Relaxed structures from a DFT study of Al (Fm-3m); under a constant hydrostatic tension of 2 GPa, in tension along [111]

They can include metastable forms, forms that only their symmetry keeps from distorting, and reference structures, such as a clean host or a free molecule. Many lattices were held, and may come from another functional.

The crystal (Al), relaxed in r2SCAN with its tensile strain held at 1% and its other strains free, under a hydrostatic tension of 2 GPa:
{"group": "R-3m", "cell": {"a": 2.834, "c": 7.03}, "sites": [["Al", "3a", 0, 0, 0]]}

The crystal (Al), relaxed in r2SCAN with its tensile strain held at 2.5% and its other strains free, under a hydrostatic tension of 2 GPa:
{"group": "R-3m", "cell": {"a": 2.823, "c": 7.134}, "sites": [["Al", "3a", 0, 0, 0]]}

The crystal (Al), relaxed in r2SCAN with its tensile strain held at 5% and its other strains free, under a hydrostatic tension of 2 GPa:
{"group": "R-3m", "cell": {"a": 2.808, "c": 7.308}, "sites": [["Al", "3a", 0, 0, 0]]}

The crystal (Al), relaxed in r2SCAN with its tensile strain held at 7.5% and its other strains free, under a hydrostatic tension of 2 GPa:
{"group": "R-3m", "cell": {"a": 2.795, "c": 7.482}, "sites": [["Al", "3a", 0, 0, 0]]}

The crystal (Al), relaxed in r2SCAN with its tensile strain held at 10% and its other strains free, under a hydrostatic tension of 2 GPa:
{"group": "R-3m", "cell": {"a": 2.785, "c": 7.656}, "sites": [["Al", "3a", 0, 0, 0]]}

The crystal (Al), relaxed in r2SCAN with its tensile strain held at 12.5% and its other strains free, under a hydrostatic tension of 2 GPa:
{"group": "R-3m", "cell": {"a": 2.777, "c": 7.83}, "sites": [["Al", "3a", 0, 0, 0]]}

The crystal (Al), relaxed in r2SCAN with its tensile strain held at 15% and its other strains free, under a hydrostatic tension of 2 GPa:
{"group": "R-3m", "cell": {"a": 2.77, "c": 8.004}, "sites": [["Al", "3a", 0, 0, 0]]}

The crystal (Al), relaxed in r2SCAN with its tensile strain held at 17.5% and its other strains free, under a hydrostatic tension of 2 GPa:
{"group": "R-3m", "cell": {"a": 2.764, "c": 8.178}, "sites": [["Al", "3a", 0, 0, 0]]}

The crystal (Al), relaxed in r2SCAN with its tensile strain held at 20% and its other strains free, under a hydrostatic tension of 2 GPa:
{"group": "R-3m", "cell": {"a": 2.759, "c": 8.352}, "sites": [["Al", "3a", 0, 0, 0]]}

The crystal (Al), relaxed in r2SCAN with its tensile strain held at 25% and its other strains free, under a hydrostatic tension of 2 GPa:
{"group": "R-3m", "cell": {"a": 2.75, "c": 8.7}, "sites": [["Al", "3a", 0, 0, 0]]}

The crystal (Al), relaxed in r2SCAN with its tensile strain held at 27.5% and its other strains free, under a hydrostatic tension of 2 GPa:
{"group": "R-3m", "cell": {"a": 2.747, "c": 8.874}, "sites": [["Al", "3a", 0, 0, 0]]}

The crystal (Al), relaxed in r2SCAN with its tensile strain held at 22.5% and its other strains free, under a hydrostatic tension of 2 GPa:
{"group": "R-3m", "cell": {"a": 2.754, "c": 8.526}, "sites": [["Al", "3a", 0, 0, 0]]}

The crystal (Al), relaxed in PBEsol with its tensile strain held at 1% and its other strains free, under a hydrostatic tension of 2 GPa:
{"group": "R-3m", "cell": {"a": 2.856, "c": 7.086}, "sites": [["Al", "3a", 0, 0, 0]]}

The crystal (Al), relaxed in PBEsol with its tensile strain held at 2.5% and its other strains free, under a hydrostatic tension of 2 GPa:
{"group": "R-3m", "cell": {"a": 2.844, "c": 7.191}, "sites": [["Al", "3a", 0, 0, 0]]}

The crystal (Al), relaxed in PBEsol with its tensile strain held at 5% and its other strains free, under a hydrostatic tension of 2 GPa:
{"group": "R-3m", "cell": {"a": 2.827, "c": 7.366}, "sites": [["Al", "3a", 0, 0, 0]]}

The crystal (Al), relaxed in PBEsol with its tensile strain held at 7.5% and its other strains free, under a hydrostatic tension of 2 GPa:
{"group": "R-3m", "cell": {"a": 2.813, "c": 7.542}, "sites": [["Al", "3a", 0, 0, 0]]}

The crystal (Al), relaxed in PBEsol with its tensile strain held at 10% and its other strains free, under a hydrostatic tension of 2 GPa:
{"group": "R-3m", "cell": {"a": 2.802, "c": 7.717}, "sites": [["Al", "3a", 0, 0, 0]]}

The crystal (Al), relaxed in PBEsol with its tensile strain held at 12.5% and its other strains free, under a hydrostatic tension of 2 GPa:
{"group": "R-3m", "cell": {"a": 2.792, "c": 7.893}, "sites": [["Al", "3a", 0, 0, 0]]}

The crystal (Al), relaxed in PBEsol with its tensile strain held at 15% and its other strains free, under a hydrostatic tension of 2 GPa:
{"group": "R-3m", "cell": {"a": 2.784, "c": 8.068}, "sites": [["Al", "3a", 0, 0, 0]]}

The crystal (Al), relaxed in PBEsol with its tensile strain held at 17.5% and its other strains free, under a hydrostatic tension of 2 GPa:
{"group": "R-3m", "cell": {"a": 2.777, "c": 8.243}, "sites": [["Al", "3a", 0, 0, 0]]}

The crystal (Al), relaxed in PBEsol with its tensile strain held at 20% and its other strains free, under a hydrostatic tension of 2 GPa:
{"group": "R-3m", "cell": {"a": 2.772, "c": 8.419}, "sites": [["Al", "3a", 0, 0, 0]]}

The crystal (Al), relaxed in PBEsol with its tensile strain held at 22.5% and its other strains free, under a hydrostatic tension of 2 GPa:
{"group": "R-3m", "cell": {"a": 2.766, "c": 8.594}, "sites": [["Al", "3a", 0, 0, 0]]}

The crystal (Al), relaxed in PBEsol with its tensile strain held at 25% and its other strains free, under a hydrostatic tension of 2 GPa:
{"group": "R-3m", "cell": {"a": 2.764, "c": 8.77}, "sites": [["Al", "3a", 0, 0, 0]]}

The crystal (Al), relaxed in PBEsol with its tensile strain held at 30% and its other strains free, under a hydrostatic tension of 2 GPa:
{"group": "R-3m", "cell": {"a": 2.756, "c": 9.12}, "sites": [["Al", "3a", 0, 0, 0]]}

The crystal (Al), relaxed in PBEsol with its tensile strain held at 32.5% and its other strains free, under a hydrostatic tension of 2 GPa:
{"group": "R-3m", "cell": {"a": 2.753, "c": 9.296}, "sites": [["Al", "3a", 0, 0, 0]]}

The crystal (Al), relaxed in PBEsol with its tensile strain held at 35% and its other strains free, under a hydrostatic tension of 2 GPa:
{"group": "R-3m", "cell": {"a": 2.751, "c": 9.471}, "sites": [["Al", "3a", 0, 0, 0]]}

The crystal (Al), relaxed in PBEsol with its tensile strain held at 27.5% and its other strains free, under a hydrostatic tension of 2 GPa:
{"group": "R-3m", "cell": {"a": 2.759, "c": 8.945}, "sites": [["Al", "3a", 0, 0, 0]]}

The crystal (Al), relaxed in RPBE with its tensile strain held at 1% and its other strains free, under a hydrostatic tension of 2 GPa:
{"group": "R-3m", "cell": {"a": 2.891, "c": 7.173}, "sites": [["Al", "3a", 0, 0, 0]]}

The crystal (Al), relaxed in RPBE with its tensile strain held at 2.5% and its other strains free, under a hydrostatic tension of 2 GPa:
{"group": "R-3m", "cell": {"a": 2.878, "c": 7.28}, "sites": [["Al", "3a", 0, 0, 0]]}

The crystal (Al), relaxed in RPBE with its tensile strain held at 5% and its other strains free, under a hydrostatic tension of 2 GPa:
{"group": "R-3m", "cell": {"a": 2.861, "c": 7.457}, "sites": [["Al", "3a", 0, 0, 0]]}

The crystal (Al), relaxed in RPBE with its tensile strain held at 7.5% and its other strains free, under a hydrostatic tension of 2 GPa:
{"group": "R-3m", "cell": {"a": 2.846, "c": 7.635}, "sites": [["Al", "3a", 0, 0, 0]]}

The crystal (Al), relaxed in RPBE with its tensile strain held at 10% and its other strains free, under a hydrostatic tension of 2 GPa:
{"group": "R-3m", "cell": {"a": 2.834, "c": 7.813}, "sites": [["Al", "3a", 0, 0, 0]]}

The crystal (Al), relaxed in RPBE with its tensile strain held at 12.5% and its other strains free, under a hydrostatic tension of 2 GPa:
{"group": "R-3m", "cell": {"a": 2.824, "c": 7.99}, "sites": [["Al", "3a", 0, 0, 0]]}

The crystal (Al), relaxed in RPBE with its tensile strain held at 15% and its other strains free, under a hydrostatic tension of 2 GPa:
{"group": "R-3m", "cell": {"a": 2.816, "c": 8.168}, "sites": [["Al", "3a", 0, 0, 0]]}

The crystal (Al), relaxed in RPBE with its tensile strain held at 17.5% and its other strains free, under a hydrostatic tension of 2 GPa:
{"group": "R-3m", "cell": {"a": 2.809, "c": 8.345}, "sites": [["Al", "3a", 0, 0, 0]]}

The crystal (Al), relaxed in RPBE with its tensile strain held at 20% and its other strains free, under a hydrostatic tension of 2 GPa:
{"group": "R-3m", "cell": {"a": 2.803, "c": 8.523}, "sites": [["Al", "3a", 0, 0, 0]]}

The crystal (Al), relaxed in RPBE with its tensile strain held at 22.5% and its other strains free, under a hydrostatic tension of 2 GPa:
{"group": "R-3m", "cell": {"a": 2.798, "c": 8.7}, "sites": [["Al", "3a", 0, 0, 0]]}

The crystal (Al), relaxed in RPBE with its tensile strain held at 25% and its other strains free, under a hydrostatic tension of 2 GPa:
{"group": "R-3m", "cell": {"a": 2.794, "c": 8.878}, "sites": [["Al", "3a", 0, 0, 0]]}

The crystal (Al), relaxed in RPBE with its tensile strain held at 30% and its other strains free, under a hydrostatic tension of 2 GPa:
{"group": "R-3m", "cell": {"a": 2.786, "c": 9.233}, "sites": [["Al", "3a", 0, 0, 0]]}

The crystal (Al), relaxed in RPBE with its tensile strain held at 32.5% and its other strains free, under a hydrostatic tension of 2 GPa:
{"group": "R-3m", "cell": {"a": 2.783, "c": 9.411}, "sites": [["Al", "3a", 0, 0, 0]]}

The crystal (Al), relaxed in RPBE with its tensile strain held at 35% and its other strains free, under a hydrostatic tension of 2 GPa:
{"group": "R-3m", "cell": {"a": 2.781, "c": 9.588}, "sites": [["Al", "3a", 0, 0, 0]]}

The crystal (Al), relaxed in RPBE with its tensile strain held at 27.5% and its other strains free, under a hydrostatic tension of 2 GPa:
{"group": "R-3m", "cell": {"a": 2.79, "c": 9.055}, "sites": [["Al", "3a", 0, 0, 0]]}
